Relaxed structures: amorphous Mo72B28

A learned potential made each cell by melting and quenching, and DFT then relaxed it at 0 K.

A cell of the glass, with its volume free (28 B and 72 Mo atoms), relaxed in r2SCAN:
100
Lattice="10.9674 0 0 0 10.9674 0 0 0 10.9674" pbc="T T T"
B 0.514 1.609 0.339
Mo 6.584 4.439 0.251
Mo 8.486 6.948 0.486
Mo 2.819 0.991 0.81
Mo 10.874 5.466 0.817
B 6.342 6.874 0.902
Mo 9.63 2.572 1.041
Mo 2.123 9.255 1.199
B 8.707 4.753 1.299
Mo 3.708 4.057 1.386
Mo 4.245 7.474 1.403
B 9.07 9.161 1.479
Mo 10.715 10.87 1.518
Mo 7.833 0.181 1.63
B 0.89 7.446 1.596
B 5.395 5.634 1.692
Mo 5.069 10.079 1.714
Mo 5.435 1.919 1.778
Mo 1.052 2.925 2.138
B 5.767 4.181 2.534
Mo 7.139 8.585 2.56
B 3.112 2.158 2.701
Mo 7.688 3.039 2.741
Mo 9.876 7.354 2.806
Mo 1.855 5.898 2.853
Mo 7.367 5.819 2.95
Mo 1.56 10.963 3.2
Mo 10.058 4.594 3.258
B 2.794 3.807 3.418
Mo 3.569 8.468 3.609
Mo 4.365 5.671 3.663
Mo 4.026 0.3 3.794
Mo 9.829 1.672 3.771
Mo 6.854 0.421 3.937
Mo 0.98 8.492 3.91
B 5.604 9.502 3.884
Mo 9.352 10.006 3.941
Mo 4.752 2.77 4.139
B 1.191 4.216 4.106
B 8.133 7.671 4.422
Mo 1.816 2.079 4.659
B 9.192 6.242 4.739
B 7.702 2.278 4.805
Mo 5.74 7.414 4.888
Mo 6.281 4.454 5.215
Mo 0.569 6.11 5.272
B 2.366 9.649 5.309
Mo 8.767 4.111 5.42
Mo 2.963 4.396 5.611
Mo 0.385 10.832 5.685
Mo 4.544 9.813 5.823
Mo 9.863 8.158 5.88
Mo 7.222 9.383 5.874
Mo 0.239 3.582 6.046
Mo 2.914 7.288 6.079
Mo 6.222 1.38 6.234
B 1.054 8.666 6.227
Mo 9.114 1.409 6.37
B 4.781 3.196 6.419
Mo 7.556 6.515 6.389
Mo 3.424 1.348 6.505
B 9.203 10.165 6.485
Mo 4.917 5.368 7.307
Mo 9.847 5.668 7.501
B 9.612 3.327 7.601
B 3.494 3.389 7.633
Mo 1.107 1.735 7.67
Mo 5.025 7.945 7.704
Mo 2.495 9.749 7.668
Mo 7.485 3.845 7.944
Mo 1.946 5.175 7.927
Mo 10.638 10.207 8.141
Mo 5.219 10.574 8.118
Mo 0.652 7.504 8.183
B 6.858 9.004 8.21
Mo 7.805 0.128 8.302
B 0.11 3.867 8.42
Mo 5.491 2.494 8.517
Mo 8.882 8.358 8.467
B 2.931 7.594 8.657
Mo 7.352 6.345 9.066
Mo 3.289 1.36 9.2
Mo 9.935 1.833 9.221
B 5.8 4.751 9.19
B 0.288 5.456 9.441
B 9.879 6.626 9.648
Mo 3.693 4.147 9.744
B 1.733 8.702 9.721
Mo 9.254 4.411 9.907
Mo 4.686 6.566 9.994
Mo 1.208 10.936 10.021
Mo 3.795 9.389 10.141
Mo 1.184 3.489 10.363
Mo 6.473 8.781 10.441
Mo 5.64 0.407 10.491
Mo 7.547 2.115 10.526
Mo 9.116 10.582 10.465
Mo 2.151 6.624 10.66
B 4.753 2.504 10.772
Mo 10.731 8.409 10.904

A cell of the glass, with its volume free (28 B and 72 Mo atoms), relaxed in r2SCAN:
100
Lattice="10.9672 0 0 0 10.9672 0 0 0 10.9672" pbc="T T T"
Mo 4.039 7.286 0.141
Mo 6.435 4.969 0.206
Mo 0.062 9.748 0.273
Mo 2.085 2.29 0.418
Mo 0.007 7.14 0.573
Mo 4.563 3.209 0.668
Mo 7.376 2.362 0.823
Mo 8.477 10.915 1.011
B 2.05 8.598 1.133
B 3.799 0.995 1.179
Mo 4.514 9.818 1.184
Mo 10.365 1.75 1.296
Mo 0.11 4.447 1.505
Mo 6.236 7.219 1.557
B 2.478 4.076 1.829
Mo 8.944 8.462 1.769
Mo 8.649 5.798 1.916
B 8.958 3.524 2.063
Mo 1.853 10.941 2.101
Mo 5.896 1.033 2.211
Mo 4.341 5.43 2.176
Mo 1.945 6.381 2.209
B 10.432 10.497 2.265
B 10.646 6.41 2.746
Mo 6.472 9.503 2.804
Mo 3.575 8.309 2.996
Mo 0.507 8.61 3.034
Mo 3.634 2.456 3.097
Mo 6.585 4.158 3.07
Mo 1.103 2.776 3.389
B 7.599 7.6 3.35
B 2.759 4.554 3.573
Mo 8.52 1.917 3.662
Mo 8.78 10.051 3.941
B 2.298 0.807 3.957
B 7.666 5.951 3.961
Mo 9.37 4.456 4.13
Mo 0.003 0.545 4.213
B 4.529 4.509 4.208
Mo 4.448 10.912 4.189
B 6.844 0.375 4.312
Mo 5.693 6.88 4.348
Mo 0.792 5.418 4.459
Mo 9.448 7.294 4.494
Mo 5.813 2.396 4.731
Mo 3.203 6.475 4.904
Mo 2.113 9.675 4.902
B 10.753 9.428 5.028
B 4.246 8.632 5.209
Mo 6.486 9.55 5.597
Mo 10.826 2.712 5.814
Mo 2.92 3.892 5.776
Mo 2.442 1.433 5.935
Mo 0.494 7.625 6.063
Mo 7.649 6.034 6.243
Mo 8.255 0.941 6.266
Mo 7.944 3.456 6.259
Mo 5.339 4.648 6.316
Mo 9.083 9.486 6.533
B 1.766 5.634 6.664
Mo 4.072 10.264 6.828
Mo 10.395 5.27 6.888
B 9.281 7.319 6.882
Mo 5.319 7.553 6.962
Mo 5.395 1.652 7.079
Mo 2.664 8.043 7.115
Mo 0.516 10.512 7.102
B 0.885 1.7 7.594
Mo 3.634 5.801 8.13
Mo 6.556 10.553 8.081
B 1.253 6.295 8.169
Mo 9.884 2.683 8.267
Mo 1.604 3.691 8.28
B 8.625 4.525 8.266
B 8.826 6.278 8.29
Mo 7.505 8.122 8.322
Mo 2.886 1.046 8.463
B 2.491 9.749 8.477
Mo 6.589 5.348 8.635
Mo 10.402 8.027 8.754
Mo 7.196 2.631 8.865
Mo 4.369 3.353 8.917
Mo 9.143 10.648 9.05
Mo 4.564 8.944 9.222
B 0.859 9.879 9.168
Mo 10.661 5.402 9.565
Mo 0.353 1.113 9.726
Mo 1.881 7.808 9.779
B 7.369 0.659 10.081
B 6.112 7.273 10.073
Mo 5.09 1.009 10.195
B 8.982 1.577 10.249
B 4.443 5.18 10.236
B 0.317 3.364 10.373
Mo 8.303 6.824 10.512
B 9.061 8.923 10.455
Mo 2.227 4.98 10.626
Mo 2.653 10.476 10.578
Mo 8.961 3.92 10.676
Mo 6.806 9.411 10.772

A cell of the glass, with its volume free (28 B and 72 Mo atoms), relaxed in r2SCAN:
100
Lattice="10.9707 0 0 0 10.9707 0 0 0 10.9707" pbc="T T T"
Mo 1.657 2.336 0.32
Mo 4.245 3.596 0.368
Mo 7.319 4.424 0.411
B 6.127 6.288 0.707
B 1.031 9.293 0.743
Mo 3.794 6.312 0.768
Mo 10.032 5.452 0.926
Mo 9.876 9.045 1.23
Mo 8.859 1.089 1.397
Mo 3.973 0.873 1.636
Mo 1.093 7.049 1.651
Mo 5.588 8.187 1.72
Mo 3.078 9.13 1.748
Mo 0.726 0.373 2.018
Mo 1.724 4.339 1.995
B 10.821 2.775 2.057
B 7.808 8.845 2.06
Mo 6.64 10.804 2.085
Mo 6.204 2.451 2.21
B 3.793 4.691 2.208
Mo 7.874 6.557 2.251
B 2.333 2.03 2.498
Mo 8.522 3.457 2.609
Mo 5.796 5.059 2.839
B 4.698 10.053 2.928
B 10.225 1.58 3.279
Mo 3.32 6.45 3.486
Mo 9.753 7.741 3.511
Mo 1.033 9.048 3.485
Mo 9.232 10.433 3.535
B 7.746 1.368 3.641
Mo 10.426 5.097 3.567
Mo 3.863 3.132 3.681
Mo 2.773 0.204 3.901
B 1.07 6.681 3.977
Mo 1.051 2.705 4.149
B 5.458 6.954 4.145
Mo 6.716 8.895 4.086
Mo 5.446 0.65 4.303
B 1.664 4.989 4.38
B 8.548 4.37 4.641
Mo 4.004 8.777 4.624
Mo 7.618 6.32 4.785
Mo 6.663 3.038 4.896
B 10.456 9.374 5.24
Mo 0.198 0.49 5.287
Mo 9.406 2.504 5.251
Mo 5.237 5.074 5.708
Mo 7.917 0.334 5.77
Mo 10.81 7.292 5.794
Mo 8.356 8.732 5.926
Mo 2.576 6.659 5.972
Mo 3.452 1.395 6.083
Mo 2.949 4.002 6.07
Mo 1.724 9.373 6.148
Mo 0.138 4.861 6.195
B 5.893 1.368 6.465
Mo 5.654 10.056 6.487
Mo 5.458 7.444 6.561
Mo 8.072 4.637 6.803
B 7.539 2.292 6.922
Mo 0.859 2.593 7.007
B 7.54 6.876 6.966
B 9.717 3.36 7.276
Mo 5.438 3.205 7.65
Mo 10.307 9.381 7.717
Mo 1.491 0.249 7.907
B 1.792 4.789 7.888
Mo 9.716 1.288 8.021
Mo 3.6 8.869 7.973
Mo 1.242 7.025 8.085
Mo 9.349 6.872 8.155
Mo 7.222 8.72 8.345
Mo 4.305 0.623 8.357
Mo 6.95 0.627 8.391
Mo 3.862 5.558 8.55
Mo 6.744 5.746 8.71
B 1.325 9.183 8.732
Mo 2.736 2.835 8.852
Mo 7.982 3.151 9.027
Mo 10.731 4.388 8.968
B 8.737 10.447 8.975
B 0.614 1.878 9.302
B 9.181 8.881 9.649
B 5.838 3.874 9.729
B 8.844 5.256 9.848
Mo 5.35 7.676 9.896
B 8.526 1.007 10.051
Mo 10.896 7.51 10.234
Mo 1.778 5.221 10.324
Mo 2.569 8.075 10.338
Mo 10.568 10.777 10.278
Mo 2.31 10.781 10.378
B 3.854 1.502 10.461
B 5.323 5.351 10.452
Mo 4.899 10.185 10.534
Mo 6.184 1.697 10.647
Mo 8.042 7.216 10.745
Mo 9.942 2.781 10.821
Mo 7.539 9.967 10.845

A cell of the glass, with its volume free (28 B and 72 Mo atoms), relaxed in r2SCAN:
100
Lattice="10.973 0 0 0 10.973 0 0 0 10.973" pbc="T T T"
Mo 0.924 2.301 0.004
Mo 10.792 6.56 0.206
Mo 1.794 10.609 0.252
B 4.04 10.881 0.289
Mo 10.375 9.567 0.995
B 5.543 2.826 1.104
Mo 2.033 4.889 1.054
B 7.988 9.734 1.146
Mo 5.995 0.545 1.237
Mo 9.145 1.665 1.162
Mo 1.705 7.854 1.32
B 8.537 3.861 1.464
B 9.291 5.475 1.539
Mo 4.313 6.888 1.624
B 6.473 7.141 1.622
Mo 6.49 4.933 1.868
Mo 8.568 7.6 1.898
B 1.826 2.825 2.119
Mo 3.917 9.486 2.059
Mo 3.056 0.984 2.25
Mo 10.85 3.875 2.377
B 1.618 9.887 2.405
Mo 0.354 0.838 2.498
Mo 4.042 3.448 2.533
Mo 6.4 9.219 2.693
Mo 7.052 2.55 2.904
Mo 10.904 6.411 3.07
Mo 8.62 10.71 3.148
Mo 8.469 5.015 3.591
Mo 2.63 5.335 3.552
Mo 10.81 8.992 3.582
Mo 5.29 0.383 3.83
Mo 2.445 8.074 3.885
B 8.459 8.574 3.933
Mo 9.51 2.215 4.029
Mo 6.592 6.999 4.034
Mo 5.492 4.543 4.421
B 4.303 6.572 4.376
Mo 1.259 2.603 4.466
Mo 2.556 10.724 4.503
B 0.846 4.823 4.555
B 7.914 3.484 5.022
Mo 4.678 8.779 4.988
Mo 4.025 2.369 5.13
B 9.319 9.61 5.226
B 8.874 0.322 5.317
Mo 7.044 1.483 5.422
B 1.044 9.097 5.415
Mo 0.112 0.116 5.539
Mo 7.09 9.7 5.46
Mo 10.091 4.602 5.69
Mo 0.882 6.838 5.665
B 3.086 6.85 5.69
Mo 8.999 7.401 5.711
Mo 7.448 5.468 6.12
B 6.672 7.704 6.232
Mo 2.383 4.54 6.41
Mo 9.567 2.092 6.647
B 4.653 4.132 6.608
Mo 4.965 6.369 6.636
Mo 4.785 0.342 6.669
Mo 2.107 1.499 6.739
B 5.698 2.753 6.706
B 7.489 3.293 6.688
Mo 2.679 9.174 6.793
Mo 10.845 8.767 7.353
Mo 8.901 10.454 7.51
B 6.7 10.576 7.542
Mo 0.465 3.347 7.94
Mo 5.287 8.836 7.868
Mo 10.909 6.195 8.037
B 3.995 4.905 8.106
Mo 2.624 6.891 8.098
Mo 7.066 1.78 8.227
Mo 7.584 7.115 8.246
Mo 4.134 2.642 8.307
Mo 8.791 4.279 8.328
Mo 6.21 4.447 8.406
Mo 0.629 0.404 8.517
Mo 3.164 0.03 8.947
B 7.248 9.446 8.852
B 2.099 2.17 9.078
Mo 9.577 1.852 9.304
Mo 2.2 4.539 9.441
B 9.341 6.102 9.475
Mo 4.988 6.615 9.465
Mo 5.613 0.065 9.56
Mo 1.087 8.553 9.64
B 10.238 10.089 9.582
Mo 9.047 8.292 9.986
Mo 3.663 8.71 10.338
Mo 8.187 10.96 10.337
B 2.845 6.55 10.626
Mo 7.192 2.91 10.687
Mo 10.02 4.162 10.678
Mo 7.613 5.795 10.732
B 10.646 0.469 10.812
Mo 3.676 2.102 10.852
Mo 4.69 4.587 10.864
Mo 6.42 8.632 10.857

A cell of the glass, with its volume free (28 B and 72 Mo atoms), relaxed in r2SCAN:
100
Lattice="10.9755 0 0 0 10.9755 0 0 0 10.9755" pbc="T T T"
Mo 8.55 10.833 0.011
Mo 9.489 3.611 0.083
Mo 3.072 4.204 0.345
Mo 2.427 7.05 0.354
Mo 7.087 8.59 0.445
Mo 10.297 8.176 0.51
Mo 5.784 0.846 0.567
Mo 1.729 9.668 0.555
Mo 6.53 3.868 0.755
B 7.979 2.075 0.891
B 10.655 10.469 0.944
Mo 4.516 8.805 0.973
B 6.564 6.269 1.302
B 1.117 0.74 1.575
Mo 0.643 3.299 1.821
Mo 4.423 5.796 1.947
Mo 9.849 1.321 2.004
Mo 4.509 2.683 2.036
B 0.985 7.845 2.026
Mo 3.312 0.231 2.067
Mo 10.415 6.056 2.063
Mo 1.913 5.644 2.404
Mo 8.787 3.981 2.47
Mo 8.206 7.322 2.482
Mo 8.994 9.877 2.535
Mo 6.53 10.185 2.793
Mo 7.239 1.81 2.982
Mo 5.738 7.667 3.109
Mo 2.898 8.213 3.059
B 4.508 9.666 3.099
Mo 0.511 9.877 3.085
Mo 6.498 4.915 3.391
B 5.196 1.029 3.658
Mo 1.214 1.552 3.735
B 10.04 2.528 3.846
B 9.871 8.366 3.928
B 3.572 1.68 3.995
Mo 2.611 3.778 4.092
Mo 10.862 4.544 4.405
Mo 0.764 7.134 4.369
Mo 8.816 6.246 4.616
Mo 2.873 10.49 4.604
Mo 5.244 3.134 4.848
Mo 3.725 6.237 4.804
Mo 9.609 0.486 4.91
Mo 7.926 9.004 4.972
Mo 8.223 3.177 5.074
Mo 4.932 9.065 5.203
B 4.622 0.95 5.329
B 2.685 8.312 5.304
B 0.79 0.03 5.448
Mo 6.767 0.448 5.432
B 1.71 5.26 5.442
B 6.9 4.828 5.59
Mo 6.508 7.022 5.923
Mo 0.085 2.628 6.051
Mo 10.61 8.941 6.065
Mo 2.694 1.662 6.222
B 10.383 6.66 6.379
B 8.744 7.494 6.691
Mo 3.157 4.195 6.762
Mo 1.804 7.03 6.857
B 6.454 9.323 6.889
Mo 8.707 5.098 6.994
B 3.868 6.217 6.981
Mo 2.215 9.739 7.104
Mo 8.414 1.681 7.189
Mo 5.773 2.346 7.27
Mo 4.584 10.856 7.255
Mo 5.671 5.156 7.506
Mo 8.684 9.868 7.516
Mo 0.195 0.602 7.615
Mo 0.424 4.994 7.559
Mo 4.549 8.051 7.862
B 2.527 0.705 8.308
B 3.817 1.849 8.342
Mo 7.18 7.424 8.545
Mo 10.037 7.306 8.598
Mo 1.834 2.975 8.673
Mo 10.098 2.987 8.693
B 9.352 0.776 9.025
Mo 3.069 5.667 8.996
Mo 6.554 10.178 9.008
Mo 7.468 4.396 9.212
B 9.633 5.16 9.159
Mo 1.733 8.156 9.224
B 5.148 1.072 9.29
B 1.691 10.654 9.386
Mo 10.619 9.801 9.46
Mo 4.754 3.391 9.606
Mo 7.327 1.864 9.655
Mo 3.853 10.094 9.744
B 8.61 8.714 9.757
B 5.446 8.423 9.891
Mo 0.523 5.47 10.36
Mo 5.34 6.258 10.364
Mo 0.197 1.206 10.503
B 0.958 3.295 10.647
Mo 2.833 1.498 10.769
Mo 8.467 6.22 10.848

A cell of the glass, with its volume free (28 B and 72 Mo atoms), relaxed in r2SCAN:
100
Lattice="10.9896 0 0 0 10.9896 0 0 0 10.9896" pbc="T T T"
Mo 1.07 4.946 0.054
B 5.885 0.134 0.153
Mo 9.274 10.137 0.188
B 8.732 7.816 0.275
Mo 4.088 9.847 0.568
Mo 7.386 1.675 0.815
Mo 1.786 2.033 0.826
Mo 4.471 1.978 0.764
Mo 5.825 4.36 0.77
B 7.933 4.665 0.861
Mo 0.061 7.941 1.194
Mo 1.313 10.23 1.17
Mo 2.756 7.534 1.526
Mo 10.014 1.418 1.6
Mo 9.761 5.73 1.552
Mo 3.265 4.777 1.709
B 5.191 8.145 1.664
Mo 7.201 9.783 1.849
Mo 7.225 6.757 1.852
B 8.966 8.353 1.919
B 3.144 0.506 2.002
B 4.971 6.388 2.024
B 5.948 2.739 2.349
Mo 0.46 3.356 2.483
Mo 5.481 0.401 2.715
Mo 8.187 3.534 2.74
B 8.107 0.809 2.837
Mo 9.892 10.119 2.994
Mo 3.539 2.632 3.114
Mo 1.271 5.885 3.082
Mo 1.307 0.703 3.44
Mo 3.429 9.719 3.405
Mo 5.601 4.77 3.456
B 8.081 8.504 3.469
Mo 9.86 7.275 3.737
Mo 3.68 7.014 3.822
Mo 5.898 8.326 3.91
Mo 1.108 8.619 4.241
Mo 9.557 1.75 4.435
Mo 6.613 2.035 4.414
Mo 10.207 4.452 4.358
Mo 7.835 5.8 4.504
Mo 7.663 10.525 4.717
B 5.358 10.362 4.82
B 4.816 3.057 4.932
B 9.669 9.238 5.036
Mo 3.805 0.969 5.088
Mo 3.359 4.58 5.053
B 0.333 6.429 5.088
Mo 1.386 2.704 5.218
B 2.154 10.389 5.27
B 1.175 4.914 5.377
B 8.505 3.675 5.649
Mo 0.009 10.843 5.724
Mo 7.958 8.079 5.849
Mo 6.299 4.328 6.035
Mo 3.862 9.068 6.045
B 6.113 9.246 6.011
Mo 2.261 6.729 6.083
Mo 5.307 6.735 6.086
Mo 10.468 7.908 6.698
Mo 7.602 1.758 6.825
Mo 10.385 5.267 6.837
Mo 10.378 2.508 6.865
Mo 5.512 0.078 7.093
Mo 4.345 2.725 7.134
B 4.049 5.052 7.095
Mo 2.197 0.608 7.302
Mo 8.964 10.515 7.263
Mo 1.705 8.988 7.382
Mo 8.006 6.262 7.515
B 6.374 3.211 7.788
Mo 1.694 4.505 7.781
B 10.891 0.675 7.889
B 1.11 6.789 8.128
Mo 6.041 8.098 8.184
B 2.61 2.569 8.286
Mo 8.388 3.903 8.347
Mo 3.507 6.752 8.422
B 10.638 3.903 8.791
Mo 5.689 5.003 8.754
B 0.128 8.065 8.836
Mo 3.931 9.512 8.94
Mo 8.88 8.469 9.018
Mo 7.184 10.832 9.234
Mo 9.271 1.426 9.408
Mo 0.898 2.174 9.37
Mo 0.313 10.176 9.373
Mo 3.666 1.034 9.504
Mo 6.058 2.216 9.549
Mo 10.352 6.108 9.463
Mo 3.482 3.902 9.906
Mo 1.927 7.985 10.125
Mo 7.692 6.129 10.176
B 7.507 3.75 10.39
B 2.868 5.99 10.632
Mo 6.496 8.79 10.612
Mo 4.842 6.778 10.774
B 0.099 0.689 10.889
Mo 9.678 3.61 10.982
